Relaxed structures from a DFT study of an adlayer of CHC on Si-terminated TaSi2(10-12)

They can include metastable forms and reference structures, such as a clean host or a free molecule. Learned potentials proposed many of the starting structures, and made any amorphous part.

A slab (C30H15Si60Ta27), relaxed in rev-vdW-DF2 with the first 45 atoms held:
132
Lattice="14.3049 0 0 -4.6427 10.6756 0 0 0 25" pbc="T T F"
Si 10.787 1.638 6
Si 6.519 2.264 6.038
Si -0.298 5.197 6
Si 9.74 5.822 6.038
Si 2.923 8.755 6
Si -1.344 9.381 6.038
Si 13.721 0.529 6.488
Si 2.636 4.087 6.488
Si 5.857 7.646 6.488
Ta 8.317 0.564 6.88
Si 4.068 1.101 6.86
Ta 11.538 4.123 6.88
Si 7.289 4.66 6.86
Ta 0.454 7.681 6.88
Si 10.509 8.218 6.86
Ta 0.257 3.004 7.31
Ta 3.478 6.563 7.31
Ta 6.698 10.121 7.31
Ta 1.67 0.107 7.74
Ta 4.891 3.665 7.74
Ta 8.112 7.224 7.74
Si 9.069 3.049 7.759
Si -2.015 6.607 7.759
Si 1.205 10.166 7.759
Si 12.182 1.921 8.132
Si 1.098 5.48 8.132
Si 4.319 9.038 8.132
Si 6.761 2.045 8.581
Si 2.493 2.671 8.62
Si 9.981 5.604 8.581
Si 5.714 6.229 8.62
Si -1.103 9.162 8.581
Si 8.935 9.788 8.62
Si 9.695 0.936 9.069
Si -1.389 4.494 9.069
Si 1.831 8.053 9.069
Si 0.042 1.508 9.442
Si 3.263 5.067 9.442
Si 6.483 8.625 9.442
Ta 4.291 0.971 9.461
Ta 7.512 4.53 9.461
Ta 10.733 8.088 9.461
Ta 10.536 3.411 9.891
Ta -0.548 6.97 9.891
Ta 2.672 10.528 9.891
Ta 11.945 0.557 10.324
Ta 0.895 4.075 10.346
Si 8.283 7.056 10.329
Ta 4.109 7.642 10.328
Si -2.777 10.556 10.342
Si 5.07 3.473 10.356
Si 11.397 5.894 10.727
Si 0.273 9.386 10.729
Si 8.185 2.315 10.75
Si 6.051 6.052 11.136
Si 9.252 9.668 11.147
Si 2.817 2.469 11.218
Si 12.805 3.139 11.211
Si 1.743 6.602 11.193
Si 4.948 10.229 11.184
Si 9.002 4.932 11.447
Si 5.76 1.341 11.477
Si -2.25 8.409 11.673
Ta 0.377 1.428 12.011
Si -0.751 5.474 12.034
Ta 3.633 4.977 12.054
Ta 6.841 8.596 12.104
Si 2.436 8.941 12.062
Si 10.407 1.905 12.165
Ta 3.363 0.137 12.492
Ta 6.538 3.852 12.465
Ta 9.681 7.442 12.463
Ta 7.903 0.838 12.817
Ta 11.125 4.492 12.844
Si 12.435 0.746 12.906
Si 4.503 7.826 12.898
Ta 0.021 7.903 12.857
Si 1.25 4.117 12.955
C 5.62 1.021 13.337
C 8.782 4.627 13.303
Si -4.084 9.74 13.441
Si 6.84 6.377 13.489
Si 3.459 2.648 13.586
C 1.489 0.598 13.719
C 5.331 2.437 13.825
C -1.546 5.632 13.759
C 4.142 6.264 13.806
C 9.619 1.686 13.907
C 8.605 5.988 13.915
C 1.841 8.823 13.883
C 7.405 9.91 13.872
C 5.261 5.308 13.969
C 8.461 8.906 14.001
Si -0.494 2.919 14.146
Si -2.624 7.144 14.249
C -0.775 9.559 14.232
Si 8.499 3.093 14.254
C 2.546 1.225 14.41
Si 2.406 5.968 14.361
Si 5.677 9.59 14.425
C -1.581 4.388 14.518
Si 0.892 10.277 14.522
C 9.333 0.452 14.615
C 1.578 7.59 14.583
C -1.319 8.419 14.795
H 5.644 2.632 14.868
H 5.199 4.71 14.892
H 8.394 8.282 14.906
H 8.912 6.088 14.965
H 2.877 0.895 15.405
H 8.868 0.547 15.609
H 12.356 4.426 15.554
H 1.202 7.694 15.613
C -0.338 2.022 15.734
H -0.941 8.076 15.774
C 2.346 4.963 15.888
C 11.056 6.637 15.93
C 5.562 8.501 15.886
C 8.1 3.405 16
C 5.968 0.12 16.225
C -0.37 1.342 16.745
C 5.419 7.726 16.815
C 2.268 4.243 16.868
C 10.593 6.341 17.019
C 7.739 3.653 17.136
C 6.231 0.351 17.391
H 13.916 0.738 17.63
H 5.28 7.037 17.624
H 2.175 3.593 17.715
H 10.191 6.066 17.973
H 7.428 3.865 18.139
H 6.479 0.558 18.413

A slab (C30H15Si60Ta27), relaxed in rev-vdW-DF2 with the first 45 atoms held:
132
Lattice="14.3049 0 0 -4.6427 10.6756 0 0 0 25" pbc="T T F"
Si 10.787 1.638 6
Si 6.519 2.264 6.038
Si -0.298 5.197 6
Si 9.74 5.822 6.038
Si 2.923 8.755 6
Si -1.344 9.381 6.038
Si 13.721 0.529 6.488
Si 2.636 4.087 6.488
Si 5.857 7.646 6.488
Ta 8.317 0.564 6.88
Si 4.068 1.101 6.86
Ta 11.538 4.123 6.88
Si 7.289 4.66 6.86
Ta 0.454 7.681 6.88
Si 10.509 8.218 6.86
Ta 0.257 3.004 7.31
Ta 3.478 6.563 7.31
Ta 6.698 10.121 7.31
Ta 1.67 0.107 7.74
Ta 4.891 3.665 7.74
Ta 8.112 7.224 7.74
Si 9.069 3.049 7.759
Si -2.015 6.607 7.759
Si 1.205 10.166 7.759
Si 12.182 1.921 8.132
Si 1.098 5.48 8.132
Si 4.319 9.038 8.132
Si 6.761 2.045 8.581
Si 2.493 2.671 8.62
Si 9.981 5.604 8.581
Si 5.714 6.229 8.62
Si -1.103 9.162 8.581
Si 8.935 9.788 8.62
Si 9.695 0.936 9.069
Si -1.389 4.494 9.069
Si 1.831 8.053 9.069
Si 0.042 1.508 9.442
Si 3.263 5.067 9.442
Si 6.483 8.625 9.442
Ta 4.291 0.971 9.461
Ta 7.512 4.53 9.461
Ta 10.733 8.088 9.461
Ta 10.536 3.411 9.891
Ta -0.548 6.97 9.891
Ta 2.672 10.528 9.891
Ta 11.945 0.559 10.33
Si 5.096 3.442 10.333
Ta 0.87 4.078 10.318
Si 8.304 7.045 10.342
Ta 4.107 7.639 10.32
Si -2.811 10.568 10.323
Si 11.352 5.885 10.714
Si 0.25 9.437 10.716
Si 8.137 2.304 10.763
Si 2.795 2.485 11.105
Si 12.807 3.097 11.247
Si 6.089 6.038 11.158
Si 1.76 6.642 11.151
Si 9.236 9.649 11.176
Si 4.957 10.235 11.192
Si 8.972 4.867 11.51
Si -2.243 8.377 11.568
Si 5.592 1.272 11.737
Si -0.75 5.467 11.948
Ta 6.811 8.533 12.011
Si 2.443 8.992 12.043
Ta 0.443 1.464 12.095
Si 10.386 1.872 12.132
Ta 3.695 4.999 12.092
Ta 3.208 0.201 12.501
Ta 6.461 3.709 12.538
Ta 9.674 7.47 12.523
Ta -0.072 7.908 12.809
Si 12.522 0.586 12.896
Ta 7.888 0.839 12.859
Si 1.34 4.428 12.884
Ta 11.175 4.545 12.857
Si 4.492 7.935 12.899
Si 3.804 2.686 13.301
C 8.896 4.54 13.361
Si 6.903 6.409 13.52
Si -3.625 9.684 13.544
C -1.42 5.779 13.677
C 0.948 2.875 13.823
C 4.141 6.371 13.814
C 1.622 9.037 13.756
C 7.443 9.755 13.832
C 9.721 1.737 13.907
C 8.648 5.91 13.933
C 8.228 8.54 13.889
C -1.529 9.206 14.041
C 2.08 2.009 14.052
C 5.293 5.497 14.083
Si -2.462 7.38 14.111
Si 0.777 10.666 14.111
C 6.997 2.498 14.271
Si -0.821 2.881 14.324
Si 2.395 6.225 14.382
Si 5.704 9.599 14.39
Si 8.709 3.142 14.538
C -1.562 4.58 14.516
C 9.475 0.509 14.605
C 1.491 7.842 14.564
C 6.56 1.272 14.826
H 8.053 7.985 14.835
C -0.874 10.22 14.793
H 2.044 1.405 14.961
H 5.234 4.872 14.986
H 8.962 6.048 14.982
C -3.988 10.118 15.29
H -1.971 4.709 15.532
H 3.264 0.098 15.597
H 9.076 0.606 15.626
H 1.019 7.949 15.554
C 12.78 1.983 15.741
H 7.008 0.931 15.774
C 2.204 5.223 15.895
C -2.584 7.164 15.938
C 5.525 8.558 15.883
C 9.128 3.66 16.248
C -4.129 10.362 16.475
C 12.096 1.489 16.619
C 2.059 4.506 16.868
C 5.373 7.839 16.854
C -2.719 6.977 17.134
H 11.507 1.026 17.386
C 9.356 3.959 17.405
H -4.285 10.575 17.513
H 1.925 3.875 17.724
H 5.233 7.194 17.699
H -2.829 6.834 18.19
H 9.571 4.233 18.419

A slab (C30H15Si60Ta27), relaxed in rev-vdW-DF2 with the first 45 atoms held:
132
Lattice="14.3049 0 0 -4.6427 10.6756 0 0 0 25" pbc="T T F"
Si 10.787 1.638 6
Si 6.519 2.264 6.038
Si -0.298 5.197 6
Si 9.74 5.822 6.038
Si 2.923 8.755 6
Si -1.344 9.381 6.038
Si 13.721 0.529 6.488
Si 2.636 4.087 6.488
Si 5.857 7.646 6.488
Ta 8.317 0.564 6.88
Si 4.068 1.101 6.86
Ta 11.538 4.123 6.88
Si 7.289 4.66 6.86
Ta 0.454 7.681 6.88
Si 10.509 8.218 6.86
Ta 0.257 3.004 7.31
Ta 3.478 6.563 7.31
Ta 6.698 10.121 7.31
Ta 1.67 0.107 7.74
Ta 4.891 3.665 7.74
Ta 8.112 7.224 7.74
Si 9.069 3.049 7.759
Si -2.015 6.607 7.759
Si 1.205 10.166 7.759
Si 12.182 1.921 8.132
Si 1.098 5.48 8.132
Si 4.319 9.038 8.132
Si 6.761 2.045 8.581
Si 2.493 2.671 8.62
Si 9.981 5.604 8.581
Si 5.714 6.229 8.62
Si -1.103 9.162 8.581
Si 8.935 9.788 8.62
Si 9.695 0.936 9.069
Si -1.389 4.494 9.069
Si 1.831 8.053 9.069
Si 0.042 1.508 9.442
Si 3.263 5.067 9.442
Si 6.483 8.625 9.442
Ta 4.291 0.971 9.461
Ta 7.512 4.53 9.461
Ta 10.733 8.088 9.461
Ta 10.536 3.411 9.891
Ta -0.548 6.97 9.891
Ta 2.672 10.528 9.891
Ta 11.944 0.546 10.339
Si 5.074 3.449 10.303
Ta 0.854 4.072 10.307
Si -2.805 10.546 10.315
Si 8.283 7.056 10.38
Ta 4.109 7.665 10.359
Si 11.388 5.867 10.743
Si 0.217 9.429 10.695
Si 8.149 2.288 10.753
Si 2.814 2.509 11.119
Si 12.795 3.097 11.242
Si 6.031 6.053 11.168
Si 1.786 6.576 11.158
Si 9.188 9.594 11.164
Si 4.915 10.242 11.163
Si 8.978 4.893 11.481
Si 5.618 1.296 11.664
Si -2.211 8.372 11.699
Si 2.291 8.935 11.802
Si -0.735 5.456 12.047
Ta 0.46 1.45 12.081
Si 10.444 1.903 12.142
Ta 3.693 4.917 12.08
Ta 6.7 8.551 12.059
Ta 3.278 0.167 12.447
Ta 6.59 3.722 12.385
Ta 9.651 7.443 12.566
Ta 0.109 7.932 12.8
Si 12.53 0.602 12.904
Si 1.348 4.232 12.852
Ta 11.094 4.452 12.863
Ta 7.881 0.778 12.995
Si 4.285 8.117 13.101
C 8.803 4.514 13.326
Si -3.749 9.807 13.364
Si 3.926 2.685 13.5
Si 6.693 6.342 13.502
C 2.79 9.215 13.54
C -1.506 5.507 13.776
C 3.879 6.465 13.825
C 7.467 9.759 13.848
C 9.66 1.797 13.876
C 1.044 2.726 13.872
C 8.48 5.874 13.891
C 8.237 8.537 13.899
C 2.222 1.897 14.081
C 6.727 2.441 14.106
C 4.994 5.625 14.138
Si 2.008 6.287 14.074
C -0.847 9.653 14.097
Si 5.309 0.236 14.248
Si -2.411 7.112 14.296
Si -0.729 2.64 14.363
Si 8.44 3.085 14.439
C -1.598 4.277 14.534
Si 5.774 9.69 14.502
C 2.292 10.078 14.557
C 9.553 0.613 14.681
C 5.386 2.074 14.715
C -0.973 8.408 14.743
H 8.03 7.967 14.826
H 2.177 1.223 14.948
H 8.783 6.012 14.944
H 4.935 4.898 14.959
C -3.789 9.935 15.191
H 12.299 4.367 15.554
H 2.691 10.056 15.579
H 9.157 0.759 15.698
C 1.753 5.486 15.713
H -0.55 8.189 15.732
C 13.003 1.727 15.835
H 5.228 2.373 15.765
C 11.277 6.668 15.983
C 5.525 8.639 15.973
C 8.626 3.433 16.225
C -3.772 9.967 16.41
C 12.403 1.215 16.762
C 1.477 4.997 16.798
C 5.271 7.886 16.896
C 10.798 6.362 17.062
C 8.643 3.542 17.438
H -3.767 9.986 17.48
H 11.902 0.732 17.578
H 1.226 4.556 17.742
H 5.043 7.212 17.698
H 10.374 6.098 18.009
H 8.673 3.651 18.503

A slab (C32H16Si60Ta27), relaxed in rev-vdW-DF2 with the first 45 atoms held:
135
Lattice="14.3049 0 0 -4.6427 10.6756 0 0 0 25" pbc="T T F"
Si 10.787 1.638 6
Si 6.519 2.264 6.038
Si -0.298 5.197 6
Si 9.74 5.822 6.038
Si 2.923 8.755 6
Si -1.344 9.381 6.038
Si 13.721 0.529 6.488
Si 2.636 4.087 6.488
Si 5.857 7.646 6.488
Ta 8.317 0.564 6.88
Si 4.068 1.101 6.86
Ta 11.538 4.123 6.88
Si 7.289 4.66 6.86
Ta 0.454 7.681 6.88
Si 10.509 8.218 6.86
Ta 0.257 3.004 7.31
Ta 3.478 6.563 7.31
Ta 6.698 10.121 7.31
Ta 1.67 0.107 7.74
Ta 4.891 3.665 7.74
Ta 8.112 7.224 7.74
Si 9.069 3.049 7.759
Si -2.015 6.607 7.759
Si 1.205 10.166 7.759
Si 12.182 1.921 8.132
Si 1.098 5.48 8.132
Si 4.319 9.038 8.132
Si 6.761 2.045 8.581
Si 2.493 2.671 8.62
Si 9.981 5.604 8.581
Si 5.714 6.229 8.62
Si -1.103 9.162 8.581
Si 8.935 9.788 8.62
Si 9.695 0.936 9.069
Si -1.389 4.494 9.069
Si 1.831 8.053 9.069
Si 0.042 1.508 9.442
Si 3.263 5.067 9.442
Si 6.483 8.625 9.442
Ta 4.291 0.971 9.461
Ta 7.512 4.53 9.461
Ta 10.733 8.088 9.461
Ta 10.536 3.411 9.891
Ta -0.548 6.97 9.891
Ta 2.672 10.528 9.891
Ta 11.935 0.564 10.332
Ta 0.871 4.08 10.302
Si 8.275 7.03 10.307
Ta 4.108 7.646 10.33
Si -2.782 10.563 10.327
Si 5.077 3.429 10.355
Si 8.152 2.346 10.702
Si 11.366 5.892 10.7
Si 0.248 9.435 10.771
Si 2.787 2.462 11.098
Si 6.055 6.059 11.137
Si 9.203 9.619 11.083
Si 4.971 10.158 11.131
Si 12.81 3.118 11.216
Si 1.781 6.648 11.165
Si 8.978 4.899 11.479
Si -2.278 8.401 11.611
Si 5.533 1.324 11.799
Si -0.796 5.45 11.97
Ta 0.419 1.413 12.058
Ta 3.686 4.908 12.123
Ta 6.863 8.547 12.087
Si 10.479 1.957 12.18
Si 2.398 8.992 12.217
Ta 9.658 7.402 12.434
Ta 6.548 3.838 12.466
Ta 3.09 0.236 12.594
Ta 7.974 0.853 12.704
Ta 11.138 4.54 12.83
Ta -0.098 7.845 12.837
Si 12.449 0.744 12.932
Si 1.291 4.392 12.862
Si 4.499 7.86 12.927
C 8.805 4.519 13.341
Si -4.011 9.729 13.267
Si 6.924 6.373 13.497
Si 3.603 2.651 13.613
C -1.506 5.806 13.713
C 6.271 1.039 13.839
C 0.774 2.87 13.754
C 7.445 9.864 13.825
C 9.705 1.637 13.885
C 8.695 5.913 13.927
C 4.178 6.281 13.852
C 8.524 8.883 13.944
C 1.809 1.884 13.997
C 5.298 5.332 14.005
C 1.559 8.83 13.951
Si -2.522 7.455 14.085
C -1.361 9.079 14.085
C 6.716 2.378 14.178
Si -0.972 2.93 14.33
Si 8.617 3.025 14.362
Si 2.426 6.022 14.405
Si 5.727 9.536 14.403
C 9.398 0.404 14.56
C -1.664 4.638 14.583
C 1.417 7.557 14.594
C -0.931 10.192 14.828
Si 0.934 10.348 14.842
H 1.685 1.286 14.912
H 5.254 4.714 14.913
H 8.496 8.281 14.869
H 9.013 6.031 14.976
H 6.524 2.587 15.246
C 4.152 2.619 15.376
H 8.87 0.485 15.524
H 12.219 4.785 15.589
H 0.953 7.564 15.596
H -1.549 10.645 15.617
C 12.972 1.901 15.79
C 2.068 5.056 15.91
C -2.86 7.277 15.893
C 5.66 8.495 15.905
C 8.718 3.457 16.132
C 1.667 10.435 16.527
C 4.415 2.544 16.565
C 12.716 1.123 16.691
C 1.592 4.48 16.87
C 5.561 7.764 16.874
C 11.085 7.231 17.058
C 8.838 3.759 17.304
H 12.48 0.428 17.473
H 4.648 2.477 17.608
C 2.196 10.434 17.624
H 1.192 3.938 17.704
H 5.464 7.107 17.715
H 10.79 7.192 18.087
H 8.952 4.024 18.336
H 2.668 10.432 18.586

A slab (C32H16Si60Ta27), relaxed in rev-vdW-DF2 with the first 45 atoms held:
135
Lattice="14.3049 0 0 -4.6427 10.6756 0 0 0 25" pbc="T T F"
Si 10.787 1.638 6
Si 6.519 2.264 6.038
Si -0.298 5.197 6
Si 9.74 5.822 6.038
Si 2.923 8.755 6
Si -1.344 9.381 6.038
Si 13.721 0.529 6.488
Si 2.636 4.087 6.488
Si 5.857 7.646 6.488
Ta 8.317 0.564 6.88
Si 4.068 1.101 6.86
Ta 11.538 4.123 6.88
Si 7.289 4.66 6.86
Ta 0.454 7.681 6.88
Si 10.509 8.218 6.86
Ta 0.257 3.004 7.31
Ta 3.478 6.563 7.31
Ta 6.698 10.121 7.31
Ta 1.67 0.107 7.74
Ta 4.891 3.665 7.74
Ta 8.112 7.224 7.74
Si 9.069 3.049 7.759
Si -2.015 6.607 7.759
Si 1.205 10.166 7.759
Si 12.182 1.921 8.132
Si 1.098 5.48 8.132
Si 4.319 9.038 8.132
Si 6.761 2.045 8.581
Si 2.493 2.671 8.62
Si 9.981 5.604 8.581
Si 5.714 6.229 8.62
Si -1.103 9.162 8.581
Si 8.935 9.788 8.62
Si 9.695 0.936 9.069
Si -1.389 4.494 9.069
Si 1.831 8.053 9.069
Si 0.042 1.508 9.442
Si 3.263 5.067 9.442
Si 6.483 8.625 9.442
Ta 4.291 0.971 9.461
Ta 7.512 4.53 9.461
Ta 10.733 8.088 9.461
Ta 10.536 3.411 9.891
Ta -0.548 6.97 9.891
Ta 2.672 10.528 9.891
Ta 11.926 0.583 10.345
Ta 0.884 4.065 10.305
Si 8.285 7.049 10.325
Ta 4.093 7.648 10.323
Si -2.795 10.578 10.318
Si 5.052 3.469 10.367
Si 11.371 5.88 10.683
Si 8.2 2.299 10.758
Si 0.264 9.416 10.754
Si 6.042 6.075 11.109
Si 9.203 9.655 11.109
Si 4.957 10.188 11.129
Si 2.8 2.454 11.17
Si 1.757 6.637 11.17
Si 12.821 3.127 11.259
Si 5.743 1.364 11.537
Si 8.958 4.91 11.47
Si -2.24 8.421 11.567
Ta 0.431 1.42 12.039
Si -0.874 5.529 12.044
Ta 6.802 8.531 12.036
Ta 3.625 4.917 12.121
Si 2.4 8.97 12.156
Si 10.56 1.987 12.349
Ta 6.576 3.893 12.435
Ta 3.333 0.168 12.453
Ta 9.663 7.482 12.491
Ta 7.975 0.773 12.83
Si 12.534 0.535 12.915
Si 1.144 4.53 12.879
Ta 11.058 4.622 12.871
Si 4.48 7.83 12.916
Ta -0.086 7.864 12.855
Si -3.654 9.787 13.169
C 8.783 4.439 13.324
Si 6.981 6.343 13.433
C 5.97 1.142 13.451
Si 3.199 2.505 13.713
C 0.401 3.091 13.801
C -1.632 6.028 13.807
C 4.16 6.249 13.846
C 8.777 5.839 13.913
C 8.235 8.538 13.918
C 1.546 8.93 13.911
C 7.418 9.722 13.881
C 9.68 1.614 13.98
C 6.606 2.367 14.045
C 5.28 5.287 13.966
C -1.516 9.251 14.016
C 1.39 2.213 14.236
Si -2.582 7.647 14.184
Si -1.371 3.237 14.312
Si 8.506 2.957 14.357
Si 2.403 6.103 14.426
Si 5.681 9.514 14.442
C 9.34 0.357 14.623
C 1.465 7.693 14.63
Si 0.855 10.478 14.668
C -1.821 4.964 14.751
H 8.092 7.943 14.842
C -1.002 10.338 14.773
H 5.25 4.674 14.877
H 1.2 1.484 15.04
H 9.016 5.913 14.989
H 6.34 2.468 15.109
C 3.974 2.669 15.38
H 3.049 0.164 15.549
H 8.804 0.416 15.583
C 12.543 2.079 15.663
H 12.034 5.178 15.73
H 1.071 7.747 15.658
C 1.978 5.176 15.938
C 5.551 8.415 15.899
C -2.971 7.591 15.984
C 8.443 3.454 16.116
C 6.3 0.091 16.298
C 12.32 1.245 16.523
C 4.354 2.726 16.538
C 5.402 7.652 16.836
C 1.474 4.627 16.899
C 10.963 7.603 17.145
H 12.106 0.499 17.264
C 8.471 3.83 17.273
C 6.825 0.133 17.396
H 4.705 2.769 17.549
H 5.258 6.966 17.647
H 1.048 4.108 17.735
H 10.653 7.619 18.17
H 8.504 4.158 18.292
H 7.298 0.183 18.356

A slab (C32H16Si60Ta27), relaxed in rev-vdW-DF2 with the first 45 atoms held:
135
Lattice="14.3049 0 0 -4.6427 10.6756 0 0 0 25" pbc="T T F"
Si 10.787 1.638 6
Si 6.519 2.264 6.038
Si -0.298 5.197 6
Si 9.74 5.822 6.038
Si 2.923 8.755 6
Si -1.344 9.381 6.038
Si 13.721 0.529 6.488
Si 2.636 4.087 6.488
Si 5.857 7.646 6.488
Ta 8.317 0.564 6.88
Si 4.068 1.101 6.86
Ta 11.538 4.123 6.88
Si 7.289 4.66 6.86
Ta 0.454 7.681 6.88
Si 10.509 8.218 6.86
Ta 0.257 3.004 7.31
Ta 3.478 6.563 7.31
Ta 6.698 10.121 7.31
Ta 1.67 0.107 7.74
Ta 4.891 3.665 7.74
Ta 8.112 7.224 7.74
Si 9.069 3.049 7.759
Si -2.015 6.607 7.759
Si 1.205 10.166 7.759
Si 12.182 1.921 8.132
Si 1.098 5.48 8.132
Si 4.319 9.038 8.132
Si 6.761 2.045 8.581
Si 2.493 2.671 8.62
Si 9.981 5.604 8.581
Si 5.714 6.229 8.62
Si -1.103 9.162 8.581
Si 8.935 9.788 8.62
Si 9.695 0.936 9.069
Si -1.389 4.494 9.069
Si 1.831 8.053 9.069
Si 0.042 1.508 9.442
Si 3.263 5.067 9.442
Si 6.483 8.625 9.442
Ta 4.291 0.971 9.461
Ta 7.512 4.53 9.461
Ta 10.733 8.088 9.461
Ta 10.536 3.411 9.891
Ta -0.548 6.97 9.891
Ta 2.672 10.528 9.891
Ta 11.955 0.54 10.304
Ta 0.863 4.108 10.328
Ta 4.111 7.632 10.308
Si -2.838 10.568 10.328
Si 5.037 3.444 10.377
Si 8.284 7.028 10.353
Si 11.384 5.86 10.693
Si 0.291 9.465 10.72
Si 8.115 2.292 10.763
Si 6.027 6.016 11.135
Si 9.217 9.599 11.122
Si 2.769 2.457 11.167
Si 12.824 3.095 11.171
Si 1.753 6.673 11.16
Si 4.936 10.19 11.152
Si -2.114 8.417 11.45
Si 9.005 4.869 11.464
Si 5.578 1.313 11.752
Si 10.363 1.839 11.992
Ta 6.789 8.52 12.047
Ta 0.374 1.387 12.102
Ta 3.575 4.938 12.112
Si -0.829 5.595 12.102
Si 2.453 9.099 12.098
Ta 3.26 0.166 12.432
Ta 6.52 3.791 12.479
Ta 9.654 7.413 12.562
Ta 0.065 8.053 12.831
Si 12.403 0.65 12.857
Ta 8.037 0.866 12.929
Ta 11.156 4.49 12.926
Si 1.137 4.572 12.926
Si 4.441 7.942 12.912
C 8.788 4.628 13.292
Si 6.69 6.34 13.47
C 6.125 1.678 13.584
Si -4.24 9.832 13.648
Si 3.271 2.572 13.681
C 9.865 1.812 13.81
C 0.481 3.066 13.779
C 4.011 6.364 13.809
Si -2.425 8.075 13.762
C 7.356 9.82 13.794
C 8.438 5.963 13.891
C 8.308 8.714 13.886
C 1.704 9.327 13.853
Si 12.947 2.902 13.997
C 5.089 5.386 14.01
C 11.115 6.424 14.137
C -1.127 9.338 14.098
C 1.484 2.175 14.194
C 6.996 2.599 14.323
Si 8.784 3.175 14.386
Si 2.277 6.412 14.398
Si 5.646 9.638 14.402
C 9.539 0.613 14.599
C 1.578 8.106 14.629
Si 5.609 0.198 14.654
C -0.855 10.552 14.744
H 8.176 8.143 14.821
H 5.039 4.766 14.911
C 11.309 5.316 14.875
H 8.734 6.102 14.942
H 1.309 1.458 15.005
C 4.029 2.749 15.356
H 6.632 2.701 15.36
H 3.133 0.292 15.518
C -3.987 9.899 15.485
H 9.14 0.781 15.611
C 12.647 2.154 15.647
H 1.111 8.183 15.624
C 1.746 5.433 15.838
H 11.649 5.174 15.904
C 5.469 8.581 15.88
C 8.991 3.603 16.157
C 6.421 0.329 16.305
C 4.397 2.866 16.514
C 12.347 1.665 16.723
C 1.277 4.713 16.701
C -3.844 9.918 16.697
C 5.289 7.815 16.81
C 9.075 3.879 17.338
C 6.951 0.282 17.4
H 0.868 4.051 17.438
H 4.729 2.952 17.529
H 5.126 7.134 17.622
H 12.083 1.214 17.658
H -3.719 9.944 17.761
H 7.428 0.247 18.359
H 9.171 4.13 18.375

A slab (C32H16Si60Ta27), relaxed in rev-vdW-DF2 with the first 45 atoms held:
135
Lattice="14.3049 0 0 -4.6427 10.6756 0 0 0 25" pbc="T T F"
Si 10.787 1.638 6
Si 6.519 2.264 6.038
Si -0.298 5.197 6
Si 9.74 5.822 6.038
Si 2.923 8.755 6
Si -1.344 9.381 6.038
Si 13.721 0.529 6.488
Si 2.636 4.087 6.488
Si 5.857 7.646 6.488
Ta 8.317 0.564 6.88
Si 4.068 1.101 6.86
Ta 11.538 4.123 6.88
Si 7.289 4.66 6.86
Ta 0.454 7.681 6.88
Si 10.509 8.218 6.86
Ta 0.257 3.004 7.31
Ta 3.478 6.563 7.31
Ta 6.698 10.121 7.31
Ta 1.67 0.107 7.74
Ta 4.891 3.665 7.74
Ta 8.112 7.224 7.74
Si 9.069 3.049 7.759
Si -2.015 6.607 7.759
Si 1.205 10.166 7.759
Si 12.182 1.921 8.132
Si 1.098 5.48 8.132
Si 4.319 9.038 8.132
Si 6.761 2.045 8.581
Si 2.493 2.671 8.62
Si 9.981 5.604 8.581
Si 5.714 6.229 8.62
Si -1.103 9.162 8.581
Si 8.935 9.788 8.62
Si 9.695 0.936 9.069
Si -1.389 4.494 9.069
Si 1.831 8.053 9.069
Si 0.042 1.508 9.442
Si 3.263 5.067 9.442
Si 6.483 8.625 9.442
Ta 4.291 0.971 9.461
Ta 7.512 4.53 9.461
Ta 10.733 8.088 9.461
Ta 10.536 3.411 9.891
Ta -0.548 6.97 9.891
Ta 2.672 10.528 9.891
Ta 11.936 0.552 10.338
Si 5.09 3.478 10.3
Si 8.298 7.049 10.327
Ta 4.107 7.632 10.308
Si -2.813 10.554 10.295
Ta 0.881 4.108 10.367
Si 11.401 5.882 10.738
Si 0.256 9.433 10.715
Si 8.184 2.3 10.769
Si 2.802 2.507 11.102
Si 6.076 6.071 11.117
Si 9.192 9.61 11.138
Si 12.81 3.127 11.244
Si 1.776 6.623 11.248
Si 4.935 10.214 11.18
Si 5.73 1.388 11.478
Si 8.966 4.914 11.47
Si -2.253 8.428 11.693
Ta 3.74 4.913 12.041
Ta 6.791 8.527 12.01
Si 2.434 9.018 12.03
Ta 0.444 1.437 12.068
Si 10.411 1.849 12.129
Si -0.711 5.508 12.074
Ta 3.132 0.223 12.437
Ta 6.535 3.842 12.42
Ta 9.662 7.435 12.501
Ta 11.085 4.464 12.833
Ta 0.041 8.035 12.843
Si 12.521 0.568 12.905
Ta 7.854 0.822 12.868
Si 4.479 7.888 12.895
Si 1.401 4.434 13.069
C 8.788 4.485 13.311
Si -3.832 9.77 13.372
C 5.511 1.458 13.455
Si 6.9 6.388 13.463
Si 3.748 2.708 13.6
C 0.997 2.779 13.817
C -1.552 5.584 13.762
C 4.106 6.309 13.806
C 1.785 9.205 13.827
C 7.428 9.732 13.832
C 1.996 1.708 13.893
C 9.651 1.667 13.863
C 8.623 5.859 13.92
C 8.24 8.528 13.876
C 5.252 5.413 13.969
C 6.605 2.348 14.129
C -0.961 9.719 14.161
Si -0.782 2.715 14.322
Si 8.49 2.996 14.318
Si 2.313 6.252 14.263
Si -2.564 7.135 14.267
Si 5.689 9.562 14.402
C -1.625 4.352 14.529
Si 0.674 10.547 14.512
C 9.385 0.436 14.587
C 1.632 7.965 14.561
C -1.254 8.469 14.727
H 1.914 1.104 14.809
H 8.082 7.962 14.817
H 5.221 4.781 14.865
H 8.943 5.962 14.969
H 6.335 2.468 15.191
C -3.91 9.93 15.201
C 3.87 3.055 15.417
H 12.248 4.424 15.54
H 8.949 0.546 15.594
H 1.257 8.047 15.593
C 12.893 1.764 15.744
H -0.841 8.201 15.713
C 5.566 8.497 15.884
C 11.168 6.641 15.966
C 8.463 3.361 16.107
C 5.757 0.206 16.257
C -3.94 9.956 16.419
C 12.258 1.206 16.622
C 3.734 3.358 16.59
C 5.487 7.748 16.841
C 10.752 6.323 17.067
C 8.45 3.547 17.308
C 6.051 0.283 17.436
H 11.723 0.679 17.386
H -3.966 9.983 17.489
H 3.624 3.592 17.63
H 5.414 7.081 17.677
H 10.389 6.046 18.035
H 8.447 3.716 18.366
H 6.311 0.366 18.472
